Relaxed surfaces of LiAs2GaGe2Si5 (P3m1)

Miller indices refer to the conventional cell with roughly a = 3.9 Å, c = 18.1 Å. A slab's termination, or an adsorbate's site, needn't be the most stable one. Unless it was free, the lattice is the bulk crystal's, which may come from another functional.

A (0001) slab (2 As, 1 Ga, 2 Ge, 1 Li and 5 Si atoms), relaxed in r2SCAN+rVV10 with the first 5 atoms held:
11
Lattice="3.8637 0 0 -1.9319 3.3461 0 0 0 29.3913" pbc="T T F"
Ge 1.932 1.115 11.824
Si 0 0 12.64
Si 0 0 14.993
Si 0 2.231 15.766
Si 0 2.231 18.126
Li 0 0 7.192
As 0 2.231 8.307
Ga 1.932 1.115 9.398
Si 1.932 1.115 18.892
Ge 1.932 1.115 21.285
As 0 0 22.376

A (11-20) slab (12 As, 6 Ga, 12 Ge, 6 Li and 30 Si atoms), relaxed in r2SCAN+rVV10:
66
Lattice="6.6921 0 0 0 17.9924 0 0 0 23.7193" pbc="T T F"
Ge 4.3 4.998 6.651
Si 4.585 11.694 6.659
As 2.185 1.333 6.839
Si 6.513 8.096 6.798
As 0.094 15.052 6.923
Li 0.187 17.668 7.311
Ga 4.113 2.607 7.351
Si 6.331 5.864 7.502
Si 2.502 11.038 7.515
Ge 4.785 13.904 7.493
Si 1.886 8.847 7.561
Ga 1.171 2.358 8.807
Li 3.393 17.984 8.76
As 5.599 1.402 8.894
Ge 1.19 4.814 8.946
Si 3.448 5.607 8.862
Si 5.65 8.809 8.894
Si 5.495 11.213 8.851
As 3.367 15.318 8.916
Si 3.444 7.951 9.018
Ge 1.103 14.336 8.975
Si 1.051 11.958 9.06
As 2.235 1.361 10.843
Si 4.442 11.908 10.841
Li 6.678 0.017 10.939
Ga 4.486 2.358 10.911
Ge 4.505 4.817 10.869
Si 0.044 5.657 10.897
Si 0.027 8.02 10.853
Si 2.264 8.775 10.923
Si 2.211 11.137 10.945
Ge 4.448 14.318 10.901
As 6.675 15.386 10.91
Li 3.332 0.017 12.78
Ga 1.14 2.358 12.809
Si 3.39 5.657 12.822
Si 5.61 8.775 12.796
Si 5.557 11.137 12.774
Ge 1.102 14.318 12.818
As 3.329 15.386 12.81
As 5.581 1.361 12.876
Ge 1.159 4.817 12.851
Si 3.373 8.02 12.866
Si 1.096 11.908 12.878
Si 0.098 7.951 14.702
Si 4.397 11.958 14.66
Ge 4.449 14.336 14.744
As 2.253 1.402 14.825
Ge 4.536 4.814 14.773
Si 2.304 8.809 14.825
As 0.02 15.318 14.803
Ga 4.517 2.358 14.913
Si 0.102 5.607 14.857
Si 2.149 11.213 14.868
Li 0.047 17.984 14.959
Si 2.985 5.864 16.217
Si 5.232 8.847 16.158
Si 5.848 11.038 16.204
Ge 1.439 13.904 16.227
Ga 0.767 2.607 16.369
Li 3.533 17.668 16.408
As 3.44 15.052 16.797
As 5.531 1.333 16.88
Si 3.167 8.096 16.921
Ge 0.954 4.998 17.068
Si 1.239 11.694 17.06

A (01-17) slab (10 As, 5 Ga, 10 Ge, 5 Li and 25 Si atoms), relaxed in r2SCAN+rVV10 with the first 29 atoms held:
55
Lattice="3.8637 0 0 -1.9319 29.5354 0 0 0 28.2566" pbc="T T F"
Ge 1.932 13.118 11.284
Ga 0 24.788 12.57
Si 1.932 0.778 12.701
As 1.932 23.271 12.714
Ge 1.932 28.932 12.669
Si 0 4.865 12.873
Si 1.932 6.22 12.94
Si 0 10.312 13.106
As 1.932 17.314 13.145
Li 0 21.589 13.073
Si 1.932 11.661 13.18
Ge 0 15.771 13.323
Ga 1.932 27.442 14.608
Ge 1.932 2.05 14.707
Si 0 3.432 14.739
As 0 25.924 14.753
Si 1.932 7.519 14.911
Si 0 8.874 14.978
Si 1.932 12.965 15.145
Li 1.932 24.242 15.111
Si 0 14.315 15.219
As 0 19.968 15.183
Ge 1.932 18.425 15.361
Ga 1.932 0.56 16.647
Ge 0 4.703 16.746
Si 1.932 6.085 16.778
As 1.932 28.578 16.791
Si 0 10.172 16.95
Si 1.932 11.527 17.017
As 0 9.323 7.238
Ge 1.932 8.017 7.943
Si 0 4.778 8.72
As 1.932 12.104 9.058
Si 1.932 6.051 9.185
Ge 0 10.604 9.374
Si 0 3.682 10.787
Si 1.932 7.663 11.002
As 0 14.655 11.107
Si 1.932 2.531 11.248
Si 0 9.009 11.161
Si 1.932 16.637 16.851
Li 0 27.002 17.035
Si 0 15.481 17.332
Ga 0 3.283 18.733
Ge 1.932 7.464 18.72
As 1.932 1.731 18.896
Si 0 8.834 18.88
Si 1.932 12.951 18.945
Li 0 0.118 19.062
Si 0 14.243 19.312
Si 1.932 11.061 20.27
Ga 1.932 5.742 20.386
As 0 4.442 21.057
Ge 0 9.885 21.067
Li 1.932 2.782 21.197

A (10-11) slab (8 As, 4 Ga, 8 Ge, 4 Li and 20 Si atoms), relaxed in r2SCAN+rVV10 with the first 16 atoms held:
44
Lattice="3.8637 0 0 1.9319 18.3009 0 0 0 26.9522" pbc="T T F"
Si 3.864 4.315 11.566
Si 1.932 10.663 11.612
As 3.864 18.183 11.876
Si 3.864 6.628 11.996
Ge 1.932 13.013 12.049
Ga 3.864 0.7 13.162
Si 1.932 7.184 13.234
As 3.864 13.872 13.343
Ge 3.864 3.104 13.609
Si 1.932 9.504 13.665
Li 3.864 16.488 13.829
Si 1.932 3.703 14.855
Si 3.864 10.051 14.901
As 1.932 17.571 15.165
Si 1.932 6.016 15.285
Ge 3.864 12.401 15.338
Li 1.932 0.311 7.182
Ge 3.864 3.847 7.355
Si 1.932 9.67 7.811
Si 1.932 4.979 8.236
Si 3.864 10.952 8.208
As 3.864 1.407 8.287
Ge 3.864 13.524 8.34
Si 1.932 7.386 8.709
Ga 1.932 1.435 9.902
As 1.932 14.137 9.856
Si 3.864 7.758 10.003
Ge 1.932 3.797 10.364
Si 3.864 10.068 10.403
Li 1.932 16.59 10.846
Ga 1.932 0.188 16.444
Si 3.864 6.535 16.467
As 1.932 13.026 16.783
Ge 1.932 2.621 16.91
Si 3.864 8.819 16.884
Li 1.932 15.745 17.619
Si 3.864 3.173 18.227
Si 1.932 9.007 18.19
Si 3.864 5.593 18.664
Ge 1.932 11.396 18.792
As 3.864 17.615 18.849
Ga 3.864 0.819 19.06
Si 1.932 6.792 19.32
As 3.864 12.56 19.653

A (10-11) slab (8 As, 4 Ga, 8 Ge, 4 Li and 20 Si atoms), relaxed in r2SCAN+rVV10 with the first 16 atoms held:
44
Lattice="3.8637 0 0 1.9319 18.3009 0 0 0 26.9522" pbc="T T F"
Si 3.864 4.315 11.566
Si 1.932 10.663 11.612
As 3.864 18.183 11.876
Si 3.864 6.628 11.996
Ge 1.932 13.013 12.049
Ga 3.864 0.7 13.162
Si 1.932 7.184 13.234
As 3.864 13.872 13.343
Ge 3.864 3.104 13.609
Si 1.932 9.504 13.665
Li 3.864 16.488 13.829
Si 1.932 3.703 14.855
Si 3.864 10.051 14.901
As 1.932 17.571 15.165
Si 1.932 6.016 15.285
Ge 3.864 12.401 15.338
Li 1.932 0.332 7.165
Ge 3.864 3.851 7.324
Si 1.932 9.669 7.778
Si 1.932 4.979 8.228
Si 3.864 10.945 8.207
As 3.864 1.413 8.286
Ge 3.864 13.516 8.342
Si 1.932 7.384 8.709
Ga 1.932 1.442 9.898
As 1.932 14.138 9.856
Si 3.864 7.757 10.004
Ge 1.932 3.808 10.357
Si 3.864 10.066 10.402
Li 1.932 16.599 10.829
Ga 1.932 0.184 16.444
Si 3.864 6.536 16.47
As 1.932 13.017 16.78
Ge 1.932 2.62 16.909
Si 3.864 8.822 16.886
Li 1.932 15.718 17.632
Si 3.864 3.167 18.228
Si 1.932 9.03 18.191
Si 3.864 5.584 18.667
Ge 1.932 11.417 18.823
As 3.864 17.612 18.849
Ga 3.864 0.813 19.063
Si 1.932 6.799 19.279
As 3.864 12.492 19.792
